Relaxed structures: P21/m Ta2Se3(10-1) on Fm-3m Cu(110)

1 cell of Ta2Se3(10-1) on 4 of Cu(110), with [010] along [001]; the film is strained by +4.5% and +1.8% in the plane and −2.0% along its normal. The learned potential PET-MAD placed the film on the substrate, for up to three pairs of terminations. DFT then relaxed up to 6 Å on each side of the interface, with the rest of the substrate held and the rest of the film rigid, and the same atoms of each slab alone.

The interface (40 Cu, 12 Se and 8 Ta atoms), relaxed in r2SCAN+rVV10:
60
Lattice="0 3.5694 0 -10.0957 0 0 0 0 35.84" pbc="T T F"
Cu -8.83 1.783 6.773
Cu -6.306 1.783 6.773
Cu -3.782 1.783 6.773
Cu -1.258 1.783 6.773
Cu -10.092 3.568 7.909
Cu -7.568 3.568 7.909
Cu -5.044 3.568 7.909
Cu -2.52 3.568 7.909
Cu -8.829 1.785 9.206
Cu -6.305 1.785 9.206
Cu -3.781 1.785 9.206
Cu -1.257 1.785 9.206
Cu -10.094 0 10.441
Cu -7.57 0 10.441
Cu -5.046 0 10.441
Cu -2.523 0 10.441
Cu -8.834 1.785 11.679
Cu -6.31 1.785 11.679
Cu -3.786 1.785 11.679
Cu -1.262 1.785 11.679
Cu -7.581 0 12.945
Cu -5.055 0.004 12.949
Cu -2.528 0.003 12.931
Cu -0.004 0.003 12.956
Cu -8.851 1.783 14.204
Cu -6.327 1.788 14.182
Cu -3.797 1.789 14.175
Cu -1.267 1.794 14.178
Cu -2.536 0.009 15.411
Cu -7.595 0.012 15.453
Cu -5.072 0.001 15.457
Cu -0.017 0.007 15.482
Cu -6.343 1.792 16.696
Cu -3.832 1.783 16.682
Cu -1.272 1.77 16.7
Cu -8.857 1.81 16.762
Cu -2.554 3.553 17.807
Cu -5.104 0.019 17.927
Cu -7.628 3.568 17.931
Cu -0.01 3.538 17.989
Se -3.276 2.673 19.889
Se -6.518 0.817 19.957
Se -0.35 0.925 20.206
Ta -8.559 2.667 20.545
Ta -5.201 2.646 21.551
Ta -2.718 0.865 21.653
Ta -9.482 0.809 22.616
Se -7.638 2.598 22.942
Se -4.673 0.851 23.278
Se -1.381 2.641 23.334
Se -9.384 0.84 25.686
Se -6.175 2.621 25.792
Se -3.202 0.837 25.941
Ta -1.31 2.621 26.276
Ta -8.118 2.627 27.407
Ta -5.589 0.835 27.518
Ta -2.325 0.845 28.272
Se -0.515 2.628 28.798
Se -4.208 2.625 29.039
Se -7.534 0.846 29.166

The strained slab of P21/m Ta2Se3(10-1) alone (12 Se and 8 Ta atoms), relaxed in r2SCAN+rVV10:
20
Lattice="0 3.5694 0 -10.0957 0 0 0 0 22.4" pbc="T T F"
Se -3.329 2.661 6.508
Se -6.641 0.876 6.593
Se -0.255 0.877 6.894
Ta -8.524 2.661 7.398
Ta -5.28 2.661 8.143
Ta -2.698 0.876 8.269
Ta -9.511 0.876 9.386
Se -7.655 2.661 9.756
Se -4.661 0.876 9.861
Se -1.423 2.661 9.995
Se -9.433 0.885 12.374
Se -6.224 2.666 12.48
Se -3.252 0.882 12.63
Ta -1.36 2.666 12.965
Ta -8.168 2.672 14.096
Ta -5.639 0.88 14.207
Ta -2.375 0.89 14.96
Se -0.565 2.673 15.487
Se -4.257 2.669 15.728
Se -7.583 0.891 15.855
